Relaxed structures from a DFT study of CH2NH2 adsorbed on Si-terminated ZrSi2(021) (axes c < a < b)

They can include metastable forms and reference structures, such as a clean host or a free molecule. Learned potentials proposed many of the starting structures, and made any amorphous part.

A slab (CH4NSi36Zr18), relaxed in rev-vdW-DF2 with the first 30 atoms held:
60
Lattice="9.9472 0 0 -3.7619 9.2084 0 0 0 25" pbc="T T F"
Si 2.498 0.55 6
Si 4.559 3.619 6
Si 6.621 6.689 6
Si 7.399 1.712 6.352
Si -0.487 4.781 6.352
Si 1.575 7.851 6.352
Zr 9.669 0.187 7.045
Zr 1.783 3.256 7.045
Zr 3.845 6.326 7.045
Zr 4.782 1.242 7.301
Zr 6.844 4.311 7.301
Zr -1.041 7.381 7.301
Si -0.833 2.787 7.994
Si 1.229 5.856 7.994
Si 3.291 8.926 7.994
Si 2.007 0.879 8.345
Si 4.068 3.949 8.345
Si 6.13 7.018 8.345
Si 5.917 2.707 9.291
Si -1.969 5.777 9.291
Si 0.093 8.846 9.291
Si 8.756 0.8 9.642
Si 0.871 3.869 9.642
Si 2.932 6.939 9.642
Zr 3.141 2.345 10.335
Zr 5.202 5.414 10.335
Zr -2.683 8.484 10.335
Zr 6.14 0.33 10.591
Zr 8.202 3.4 10.591
Zr 0.316 6.469 10.591
Si 0.506 1.876 11.275
Si 2.564 4.96 11.294
Si 4.637 8.028 11.275
Si 5.435 3.037 11.63
Si -2.47 6.126 11.656
Si -0.423 9.175 11.65
Si 7.249 1.819 12.589
Si -0.631 4.89 12.583
Si 1.418 7.945 12.583
Si 2.256 2.922 13.018
Si 4.334 6.01 13.042
Si -3.541 9.058 13.02
Zr 4.584 1.359 13.577
Zr 6.666 4.454 13.604
Zr -1.246 7.519 13.646
Zr -0.379 2.478 13.863
Zr 1.665 5.577 13.922
Zr 3.745 8.634 13.854
Si 4.022 3.946 14.384
Si 1.835 0.978 14.542
Si 5.956 7.137 14.561
Si 7.02 1.969 14.925
Si -0.872 5.012 14.919
Si 1.202 8.163 14.91
C 3.37 4.199 16.187
N 2.497 5.4 16.161
H 3.065 6.249 16.276
H 2.754 3.318 16.426
H 4.175 4.273 16.936
H 1.799 5.403 16.914

A slab (CH4NSi36Zr18), relaxed in rev-vdW-DF2 with the first 30 atoms held:
60
Lattice="9.9472 0 0 -3.7619 9.2084 0 0 0 25" pbc="T T F"
Si 2.498 0.55 6
Si 4.559 3.619 6
Si 6.621 6.689 6
Si 7.399 1.712 6.352
Si -0.487 4.781 6.352
Si 1.575 7.851 6.352
Zr 9.669 0.187 7.045
Zr 1.783 3.256 7.045
Zr 3.845 6.326 7.045
Zr 4.782 1.242 7.301
Zr 6.844 4.311 7.301
Zr -1.041 7.381 7.301
Si -0.833 2.787 7.994
Si 1.229 5.856 7.994
Si 3.291 8.926 7.994
Si 2.007 0.879 8.345
Si 4.068 3.949 8.345
Si 6.13 7.018 8.345
Si 5.917 2.707 9.291
Si -1.969 5.777 9.291
Si 0.093 8.846 9.291
Si 8.756 0.8 9.642
Si 0.871 3.869 9.642
Si 2.932 6.939 9.642
Zr 3.141 2.345 10.335
Zr 5.202 5.414 10.335
Zr -2.683 8.484 10.335
Zr 6.14 0.33 10.591
Zr 8.202 3.4 10.591
Zr 0.316 6.469 10.591
Si 0.506 1.876 11.275
Si 2.565 4.96 11.294
Si 4.636 8.028 11.274
Si 5.434 3.037 11.63
Si -2.47 6.126 11.656
Si -0.423 9.175 11.651
Si 7.248 1.819 12.589
Si -0.631 4.89 12.583
Si 1.418 7.945 12.583
Si 2.255 2.922 13.018
Si 4.334 6.011 13.043
Si -3.542 9.058 13.019
Zr 4.584 1.359 13.577
Zr 6.665 4.453 13.604
Zr -1.247 7.519 13.646
Zr -0.379 2.478 13.863
Zr 1.664 5.577 13.922
Zr 3.745 8.634 13.854
Si 4.021 3.946 14.384
Si 1.834 0.977 14.541
Si 5.957 7.138 14.561
Si 7.02 1.969 14.925
Si -0.873 5.012 14.919
Si 1.202 8.163 14.91
C 3.369 4.199 16.186
N 2.502 5.404 16.159
H 3.073 6.25 16.267
H 2.749 3.32 16.423
H 4.174 4.268 16.938
H 1.807 5.414 16.915
